Relaxed surfaces of WFeIr2 (Cmcm)

Miller indices refer to the conventional cell with roughly a = 5.4 Å, b = 9.4 Å, c = 4.4 Å. A slab's termination, or an adsorbate's site, needn't be the most stable one. Unless it was free, the lattice is the bulk crystal's, which may come from another functional.

A (010) slab (8 Fe, 16 Ir and 8 W atoms), relaxed in r2SCAN:
32
Lattice="4.3089 0 0 0 5.4548 0 0 0 31.9208" pbc="T T F"
Ir 1.077 1.366 7.389
Ir 1.077 4.089 7.389
W 3.232 0 8.122
Fe 3.232 2.727 8.096
W 1.077 2.727 9.598
Fe 1.077 0 9.723
Ir 3.232 1.339 10.387
Ir 3.232 4.115 10.387
Ir 1.077 1.349 12.087
Ir 1.077 4.106 12.087
Fe 3.232 0 12.823
W 3.232 2.727 12.842
W 1.077 0 14.366
Fe 1.077 2.727 14.391
Ir 3.232 1.388 15.122
Ir 3.232 4.067 15.122
Ir 1.077 1.388 16.799
Ir 1.077 4.067 16.799
Fe 3.232 2.727 17.53
W 3.232 0 17.555
Fe 1.077 0 19.097
W 1.077 2.727 19.079
Ir 3.232 1.349 19.833
Ir 3.232 4.106 19.833
Ir 1.077 1.339 21.534
Ir 1.077 4.115 21.534
Fe 3.232 0 22.198
W 3.232 2.727 22.322
W 1.077 0 23.799
Fe 1.077 2.727 23.824
Ir 3.232 1.366 24.531
Ir 3.232 4.089 24.531

A (001) slab (12 Fe, 24 Ir and 12 W atoms), relaxed in r2SCAN:
48
Lattice="5.4548 0 0 0 9.4303 0 0 0 25.5123" pbc="T T F"
Fe 0 1.527 7.383
Ir 1.338 3.86 7.385
Ir 4.117 3.86 7.385
Fe 2.727 6.242 7.383
Ir 1.389 8.575 7.385
Ir 4.065 8.575 7.385
W 2.727 1.611 7.474
W 0 6.326 7.474
Ir 1.338 0.865 9.521
Ir 4.117 0.865 9.521
W 0 3.141 9.482
Fe 2.727 3.161 9.492
Ir 1.389 5.581 9.521
Ir 4.065 5.581 9.521
Fe 0 7.876 9.492
W 2.727 7.856 9.482
Fe 0 1.578 11.706
W 2.727 1.608 11.695
Ir 1.385 3.884 11.668
Ir 4.07 3.884 11.668
W 0 6.323 11.695
Fe 2.727 6.294 11.706
Ir 1.343 8.599 11.668
Ir 4.112 8.599 11.668
Ir 1.343 0.831 13.844
Ir 4.112 0.831 13.844
W 0 3.107 13.817
Fe 2.727 3.137 13.806
Ir 1.385 5.546 13.844
Ir 4.07 5.546 13.844
W 2.727 7.822 13.817
Fe 0 7.852 13.806
Fe 0 1.554 16.02
W 2.727 1.574 16.03
Ir 1.389 3.85 15.991
Ir 4.065 3.85 15.991
W 0 6.289 16.03
Fe 2.727 6.269 16.02
Ir 1.338 8.565 15.991
Ir 4.117 8.565 15.991
W 0 3.105 18.039
W 2.727 7.82 18.039
Ir 1.389 0.855 18.127
Ir 4.065 0.855 18.127
Fe 2.727 3.188 18.13
Ir 1.338 5.57 18.127
Ir 4.117 5.57 18.127
Fe 0 7.904 18.13

A (110) slab (12 Fe, 24 Ir and 12 W atoms), relaxed in r2SCAN:
48
Lattice="4.3089 0 0 0 10.8942 0 0 0 27.429" pbc="T T F"
Ir 3.232 1.415 7.493
Fe 3.232 4.128 7.509
Ir 3.232 6.862 7.493
Fe 3.232 9.575 7.509
Ir 1.077 5.312 8.157
Ir 1.077 10.759 8.157
W 1.077 2.736 8.251
W 1.077 8.183 8.251
W 3.232 0.014 9.75
W 3.232 5.461 9.75
Ir 3.232 2.839 9.815
Ir 3.232 8.286 9.815
Ir 1.077 1.354 10.59
Fe 1.077 4.129 10.575
Ir 1.077 6.801 10.59
Fe 1.077 9.576 10.575
Fe 3.232 1.371 12.139
Ir 3.232 4.147 12.107
Fe 3.232 6.818 12.139
Ir 3.232 9.594 12.107
W 1.077 0.023 12.93
Ir 1.077 2.674 12.921
W 1.077 5.47 12.93
Ir 1.077 8.122 12.921
Ir 3.232 0.103 14.508
W 3.232 2.754 14.499
Ir 3.232 5.55 14.508
W 3.232 8.201 14.499
Fe 1.077 1.406 15.29
Ir 1.077 4.077 15.322
Fe 1.077 6.853 15.29
Ir 1.077 9.525 15.322
Ir 3.232 1.423 16.839
Ir 3.232 6.87 16.839
Fe 3.232 4.095 16.854
Fe 3.232 9.542 16.854
Ir 1.077 5.385 17.614
Ir 1.077 10.833 17.614
W 1.077 2.763 17.679
W 1.077 8.21 17.679
W 3.232 0.041 19.178
W 3.232 5.488 19.178
Ir 3.232 2.912 19.272
Ir 3.232 8.359 19.272
Ir 1.077 1.362 19.935
Fe 1.077 4.096 19.92
Ir 1.077 6.809 19.935
Fe 1.077 9.543 19.92

A (221) slab (20 Fe, 40 Ir and 20 W atoms), relaxed in r2SCAN:
80
Lattice="10.1991 0 0 -2.9173 10.4964 0 0 0 23.3829" pbc="T T F"
Fe 7.241 0.689 7.395
Ir 1.261 3.262 7.426
Ir 6.229 3.286 7.426
Fe 5.782 5.937 7.395
Ir -0.198 8.511 7.426
Ir 4.77 8.534 7.426
W 2.161 0.433 7.508
W 0.703 5.681 7.508
Ir 4.595 1.196 7.732
Ir 9.795 1.235 7.693
Fe 8.805 3.808 7.663
Ir 3.136 6.444 7.732
Ir 8.337 6.483 7.693
Fe 7.346 9.056 7.663
W 3.772 3.918 7.794
W 2.313 9.166 7.794
Ir 7.826 2.222 9.431
W 7.115 4.772 9.379
Ir 6.367 7.47 9.431
W 5.657 10.021 9.379
Ir 2.775 2.196 9.492
Fe 2.031 4.778 9.509
Ir 1.317 7.444 9.492
Fe 0.572 10.026 9.509
Ir 0.965 0.153 9.775
Ir 6.005 0.188 9.76
W 0.198 2.882 9.765
Fe 5.295 2.875 9.809
Ir -0.494 5.401 9.775
Ir 4.547 5.436 9.76
W -1.261 8.13 9.765
Fe 3.837 8.123 9.809
Ir 4.169 1.198 11.547
Ir 9.313 1.2 11.529
W 3.483 3.754 11.536
Fe 8.584 3.773 11.512
Ir 2.71 6.446 11.547
Ir 7.854 6.448 11.529
W 2.024 9.002 11.536
Fe 7.125 9.021 11.512
W 6.728 1.871 11.846
Ir 6.042 4.428 11.836
W 5.269 7.119 11.846
Ir 4.583 9.676 11.836
Fe 1.627 1.852 11.871
Ir 0.898 4.425 11.854
Fe 0.168 7.1 11.871
Ir -0.561 9.674 11.854
Ir 0.505 0.224 13.608
Ir 5.664 0.189 13.623
W -0.186 2.743 13.618
Fe 4.916 2.75 13.574
Ir 4.205 5.437 13.623
Ir -0.953 5.472 13.608
W -1.645 7.991 13.618
Fe 3.457 7.998 13.574
Fe 8.18 0.847 13.874
Ir 7.435 3.429 13.891
Fe 6.721 6.096 13.874
Ir 5.977 8.677 13.891
W 3.095 0.853 14.004
Ir 2.385 3.403 13.952
W 1.637 6.101 14.004
Ir 0.926 8.652 13.952
W 6.439 1.707 15.589
W 4.98 6.955 15.589
Fe 1.406 1.817 15.72
Ir 0.415 4.39 15.69
Ir 5.616 4.429 15.651
Fe -0.053 7.066 15.72
Ir -1.043 9.639 15.69
Ir 4.158 9.678 15.651
W 8.049 5.192 15.875
W 6.591 10.44 15.875
Ir 3.982 2.339 15.957
Ir 8.95 2.363 15.957
Fe 2.97 4.936 15.988
Ir 2.523 7.587 15.957
Ir 7.491 7.611 15.957
Fe 1.511 10.185 15.988
